Relaxed structures: F-43m VFeSb(110) on Pn-3m Cu2O(110)

1 cell of VFeSb(110) on 1 of Cu2O(110), with [1-10] along [001]; the film is strained by +4.5% and +4.5% in the plane and −4.2% along its normal. The learned potential PET-MAD placed the film on the substrate, for up to three pairs of terminations. DFT then relaxed up to 6 Å on each side of the interface, with the rest of the substrate held and the rest of the film rigid, and the same atoms of each slab alone.

The interface (32 Cu, 11 Fe, 16 O, 11 Sb and 11 V atoms), relaxed in r2SCAN+rVV10:
81
Lattice="4.2398 0 0 0 5.996 0 0 0 57.6" pbc="T T F"
Cu 1.817 3.002 7.159
O 2.245 0.005 7.841
O 0.049 3.002 7.811
Cu 3.363 1.411 7.97
Cu 3.365 4.595 7.974
Cu 1.143 0.005 9.288
Cu 0.923 2.997 9.474
O 0.05 0.005 10.788
Cu 3.24 1.518 10.831
Cu 3.244 4.486 10.825
O 2.153 3.004 10.854
Cu 1.06 0 12.31
Cu 1.06 2.998 12.31
O 2.12 0 13.809
Cu 3.18 1.499 13.809
O 0 2.998 13.809
Cu 3.18 4.497 13.809
Cu 1.06 0 15.308
Cu 1.06 2.998 15.308
O 0 0 16.807
Cu 3.18 1.499 16.807
O 2.12 2.998 16.807
Cu 3.18 4.497 16.807
Cu 1.06 0 18.306
Cu 1.06 2.998 18.306
O 2.12 0 19.805
Cu 3.18 1.499 19.805
O 0 2.998 19.805
Cu 3.18 4.497 19.805
Cu 1.06 0 21.303
Cu 1.06 2.998 21.303
O 0 0 22.803
Cu 3.18 1.499 22.803
O 2.12 2.998 22.803
Cu 3.18 4.497 22.803
Cu 1.06 0 24.302
Cu 1.06 2.998 24.302
O 4.133 3.04 25.704
Cu 3.091 1.539 25.794
Cu 3.106 4.559 25.761
O 2.032 0.045 25.856
Cu 1.055 3.161 27.114
Cu 1.141 0.27 27.459
O 2.269 3.34 28.414
Cu 3.208 1.786 28.6
Cu 3.324 4.849 28.562
O 0.142 0.373 29.002
Sb 0.24 3.537 30.848
Cu 2.31 5.205 30.84
V 0.208 0.804 30.852
Fe 2.347 2.101 31.076
Fe 0.211 5.189 32.783
V 2.348 3.533 32.855
Sb 2.332 0.589 32.998
Sb 0.22 3.64 34.811
V 0.216 0.642 34.862
Fe 2.34 2.213 34.88
Sb 2.338 0.613 36.786
V 2.337 3.624 36.788
Fe 0.219 5.214 36.785
V 0.217 0.627 38.733
Fe 2.338 2.216 38.729
Sb 0.218 3.611 38.73
Sb 2.338 0.613 40.675
V 2.337 3.624 40.677
Fe 0.219 5.214 40.674
V 0.217 0.627 42.621
Fe 2.338 2.216 42.618
Sb 0.218 3.611 42.619
Sb 2.338 0.613 44.563
V 2.337 3.624 44.566
Fe 0.219 5.214 44.562
Fe 2.336 2.237 46.442
V 0.219 0.676 46.463
Sb 0.216 3.653 46.55
Sb 2.337 0.631 48.372
Fe 0.217 5.3 48.494
V 2.341 3.632 48.559
V 0.216 0.786 50.189
Fe 2.343 2.291 50.172
Sb 0.219 3.772 50.584

The strained slab of F-43m VFeSb(110) alone (11 Fe, 11 Sb and 11 V atoms), relaxed in r2SCAN+rVV10:
33
Lattice="4.2398 0 0 0 5.996 0 0 0 33.6" pbc="T T F"
Sb 0.163 4.127 6.856
V 0.161 1.047 7.288
Fe 2.283 2.634 7.308
V 2.282 3.902 8.923
Fe 0.161 5.626 8.954
Sb 2.281 0.923 9.101
Sb 0.162 3.969 10.928
V 0.161 1.003 11.01
Fe 2.281 2.538 11.016
Sb 2.281 0.938 12.912
V 2.281 3.95 12.915
Fe 0.162 5.539 12.911
V 0.161 0.952 14.859
Fe 2.282 2.541 14.856
Sb 0.162 3.936 14.857
Sb 2.281 0.938 16.801
V 2.281 3.95 16.804
Fe 0.162 5.539 16.8
V 0.161 0.952 18.748
Fe 2.282 2.541 18.744
Sb 0.162 3.936 18.745
Sb 2.281 0.938 20.69
V 2.281 3.95 20.692
Fe 0.162 5.539 20.689
V 0.162 1.001 22.589
Fe 2.279 2.562 22.569
Sb 0.16 3.978 22.677
Sb 2.28 0.957 24.498
Fe 0.161 5.626 24.621
V 2.284 3.957 24.686
V 0.16 1.111 26.316
Fe 2.287 2.617 26.299
Sb 0.163 4.097 26.71
